Relaxed structures from a DFT study of Zn on Ga's site in free-standing monolayer GaS

They can include metastable forms and reference structures, such as a clean host or a free molecule. Learned potentials proposed many of the starting structures, and made any amorphous part.

A slab (Ga71S72Zn, net moment 1 μB), relaxed in rev-vdW-DF2:
144
Lattice="21.6599 0 0 -10.83 18.7581 0 0 0 21" pbc="T T F"
S 3.613 2.085 8.181
S 7.22 2.084 8.174
S 10.83 2.085 8.167
S 14.439 2.084 8.172
S 18.048 2.085 8.18
S -1.805 5.216 8.169
S 1.806 5.216 8.169
S 5.415 5.21 8.172
S 9.025 5.21 8.166
S 12.635 5.211 8.166
S 16.245 5.211 8.172
S -3.61 8.339 8.166
S 0 8.335 8.174
S 3.611 8.338 8.165
S 7.221 8.336 8.165
S 10.83 8.337 8.166
S 14.439 8.337 8.166
S -5.414 11.463 8.167
S -1.805 11.464 8.167
S 1.805 11.464 8.166
S 5.414 11.462 8.165
S 9.025 11.463 8.172
S 12.636 11.463 8.173
S -7.216 14.588 8.172
S -3.612 14.591 8.176
S 0 14.589 8.167
S 3.612 14.591 8.174
S 7.216 14.587 8.169
S 10.831 14.587 8.181
S -5.411 17.714 8.172
S -1.804 17.715 8.168
S 1.803 17.715 8.167
S 5.411 17.714 8.169
S 0 2.092 8.271
S -9.019 17.713 8.272
S 9.019 17.713 8.272
Ga 0.001 0.001 9.333
Ga 3.651 0.014 9.3
Ga 7.226 -0.001 9.264
Ga 10.83 0.001 9.259
Ga 14.434 -0.001 9.262
Ga 18.009 0.015 9.297
Ga 5.42 3.129 9.269
Ga 9.027 3.127 9.261
Ga 12.633 3.128 9.26
Ga 16.24 3.129 9.268
Ga 1.839 3.155 9.296
Ga 19.822 3.156 9.297
Ga -3.611 6.258 9.262
Ga 0 6.252 9.27
Ga 3.612 6.258 9.262
Ga 7.222 6.253 9.259
Ga 10.83 6.253 9.258
Ga 14.438 6.254 9.26
Ga -5.416 9.379 9.258
Ga -1.806 9.381 9.26
Ga 1.807 9.381 9.259
Ga 5.416 9.379 9.257
Ga 9.025 9.377 9.259
Ga 12.635 9.377 9.26
Ga -7.216 12.502 9.264
Ga -3.609 12.504 9.261
Ga 0 12.505 9.259
Ga 3.61 12.504 9.26
Ga 7.216 12.501 9.262
Ga 10.83 12.5 9.269
Ga -5.415 15.632 9.273
Ga -1.803 15.632 9.262
Ga 1.803 15.632 9.261
Ga 5.415 15.632 9.27
Ga 9.017 15.589 9.297
Ga 12.643 15.589 9.299
Ga 10.83 0.001 11.718
Ga 5.417 3.127 11.73
Ga 9.027 3.128 11.72
Ga 12.633 3.128 11.719
Ga 16.243 3.127 11.729
Ga 1.822 3.154 11.749
Ga -3.612 6.263 11.723
Ga 0.001 6.256 11.733
Ga 3.613 6.263 11.723
Ga 7.222 6.253 11.719
Ga 10.83 6.253 11.718
Ga 14.437 6.254 11.719
Ga -5.416 9.379 11.718
Ga -1.806 9.382 11.72
Ga 1.807 9.382 11.719
Ga 5.416 9.378 11.716
Ga 9.026 9.376 11.719
Ga 12.635 9.377 11.719
Ga -7.212 12.498 11.725
Ga -3.608 12.503 11.721
Ga 0 12.505 11.719
Ga 3.608 12.502 11.719
Ga 7.213 12.498 11.723
Ga 10.83 12.503 11.729
Ga -5.412 15.63 11.735
Ga -1.802 15.631 11.721
Ga 1.802 15.631 11.72
Ga 5.412 15.63 11.733
Ga -3.6 18.755 11.725
Ga 3.6 18.755 11.723
Ga 3.641 -0.001 11.754
Ga 18.019 -0.001 11.751
Ga -1.821 3.154 11.75
Ga -9.009 15.605 11.753
Ga 9.009 15.604 11.75
Zn 0.002 -0.001 11.925
S 3.619 2.09 12.835
S 7.226 2.084 12.814
S 10.83 2.084 12.811
S 14.434 2.084 12.812
S 18.04 2.09 12.833
S 0.001 2.15 12.784
S -1.815 5.24 12.832
S 1.816 5.24 12.832
S 5.418 5.216 12.812
S 9.026 5.211 12.811
S 12.634 5.211 12.811
S 16.242 5.216 12.812
S -3.613 8.345 12.813
S 0 8.345 12.811
S 3.614 8.345 12.812
S 7.22 8.337 12.81
S 10.83 8.335 12.811
S 14.44 8.337 12.811
S -5.409 11.456 12.814
S -1.803 11.464 12.813
S 1.804 11.464 12.812
S 5.41 11.456 12.812
S 9.022 11.458 12.812
S 12.638 11.458 12.813
S -7.2 14.565 12.834
S -3.602 14.585 12.813
S 0 14.587 12.813
S 3.603 14.585 12.811
S 7.2 14.565 12.832
S 10.83 14.578 12.834
S -8.968 17.682 12.789
S -5.384 17.71 12.834
S -1.796 17.715 12.814
S 1.797 17.714 12.813
S 5.384 17.71 12.832
S 8.969 17.683 12.785

A slab (Ga71S72Zn, charge -1), relaxed in rev-vdW-DF2:
144
Lattice="21.6599 0 0 -10.83 18.7581 0 0 0 21" pbc="T T F"
S 0 2.073 8.133
S 7.214 2.083 8.141
S 10.83 2.084 8.139
S 14.446 2.083 8.141
S 5.411 5.206 8.142
S 9.024 5.21 8.138
S 12.636 5.21 8.138
S 16.249 5.206 8.142
S -3.609 8.336 8.138
S 0 8.335 8.141
S 3.609 8.336 8.137
S 7.219 8.337 8.138
S 10.83 8.338 8.137
S 14.441 8.337 8.139
S -5.415 11.465 8.137
S -1.805 11.463 8.138
S 1.805 11.463 8.137
S 5.415 11.465 8.136
S 9.027 11.469 8.139
S 12.633 11.468 8.14
S -3.611 14.59 8.14
S 0 14.59 8.137
S 3.611 14.59 8.139
S 7.224 14.594 8.15
S -9.035 17.722 8.131
S -1.807 17.715 8.137
S 1.806 17.716 8.137
S 9.036 17.722 8.132
S 3.597 2.077 8.167
S 18.064 2.077 8.167
S -1.803 5.205 8.153
S 1.803 5.205 8.153
S -7.224 14.594 8.151
S 10.831 14.604 8.165
S -5.421 17.717 8.152
S 5.421 17.717 8.15
Ga 5.399 3.117 9.239
Ga 9.019 3.122 9.229
Ga 12.641 3.122 9.229
Ga 16.261 3.117 9.239
Ga -3.603 6.247 9.234
Ga 0 6.246 9.24
Ga 3.603 6.247 9.234
Ga 7.213 6.249 9.229
Ga 14.447 6.25 9.229
Ga 10.83 6.253 9.227
Ga -5.412 9.381 9.227
Ga -1.804 9.377 9.229
Ga 1.804 9.377 9.229
Ga 5.412 9.381 9.227
Ga 9.024 9.386 9.227
Ga 12.636 9.386 9.228
Ga -7.221 12.514 9.232
Ga -3.611 12.508 9.229
Ga 0 12.505 9.227
Ga 3.612 12.507 9.228
Ga 7.222 12.515 9.231
Ga 10.83 12.523 9.237
Ga -5.421 15.635 9.239
Ga -1.808 15.632 9.229
Ga 1.808 15.632 9.228
Ga 5.421 15.635 9.238
Ga -3.619 18.755 9.233
Ga 0 18.754 9.227
Ga 3.619 18.755 9.232
Ga -1.769 3.106 9.257
Ga 1.769 3.106 9.256
Ga -9.025 15.674 9.254
Ga 9.025 15.672 9.252
Ga -7.257 18.737 9.256
Ga 7.256 18.737 9.254
Ga 0.001 0.001 9.391
Ga -1.758 3.105 11.724
Ga 1.758 3.105 11.722
Ga 5.398 3.116 11.697
Ga 9.019 3.123 11.688
Ga 12.64 3.122 11.688
Ga 16.262 3.116 11.697
Ga 0 6.249 11.701
Ga 7.214 6.25 11.688
Ga 14.446 6.25 11.688
Ga -3.604 6.252 11.692
Ga 3.604 6.251 11.692
Ga 10.83 6.253 11.686
Ga -5.412 9.381 11.686
Ga -1.804 9.378 11.689
Ga 1.804 9.378 11.689
Ga 5.412 9.381 11.686
Ga 9.024 9.386 11.687
Ga 12.635 9.386 11.687
Ga -7.218 12.51 11.69
Ga -3.61 12.507 11.689
Ga 0 12.505 11.687
Ga 3.611 12.506 11.688
Ga 7.218 12.511 11.689
Ga 10.83 12.525 11.694
Ga -5.418 15.633 11.699
Ga -1.806 15.632 11.689
Ga 1.806 15.631 11.688
Ga 5.418 15.633 11.698
Ga -9.02 15.682 11.72
Ga 9.02 15.682 11.719
Ga -7.261 18.729 11.722
Ga 7.262 18.728 11.721
Ga -3.613 18.754 11.691
Ga 0 18.754 11.686
Ga 3.614 18.753 11.69
Zn 0.001 -0.001 11.818
S 3.605 2.081 12.786
S 7.22 2.084 12.782
S 10.83 2.083 12.776
S 14.439 2.083 12.781
S 18.055 2.081 12.785
S -1.812 5.226 12.787
S 1.812 5.226 12.787
S 5.415 5.211 12.782
S 9.025 5.211 12.777
S 12.635 5.211 12.777
S 16.245 5.211 12.782
S -3.611 8.342 12.78
S 0 8.346 12.783
S 3.612 8.342 12.78
S 7.22 8.338 12.775
S 10.83 8.337 12.776
S 14.44 8.338 12.776
S -5.411 11.46 12.779
S -1.804 11.464 12.778
S 1.804 11.464 12.778
S 5.412 11.46 12.779
S 9.024 11.463 12.78
S 12.636 11.463 12.781
S -7.21 14.575 12.784
S -3.603 14.586 12.783
S 0 14.588 12.778
S 3.603 14.585 12.782
S 7.21 14.575 12.784
S 10.83 14.595 12.783
S -5.398 17.714 12.785
S -1.8 17.715 12.78
S 1.8 17.715 12.779
S 5.398 17.714 12.785
S 0.001 2.135 12.869
S -8.98 17.689 12.867
S 8.981 17.69 12.865
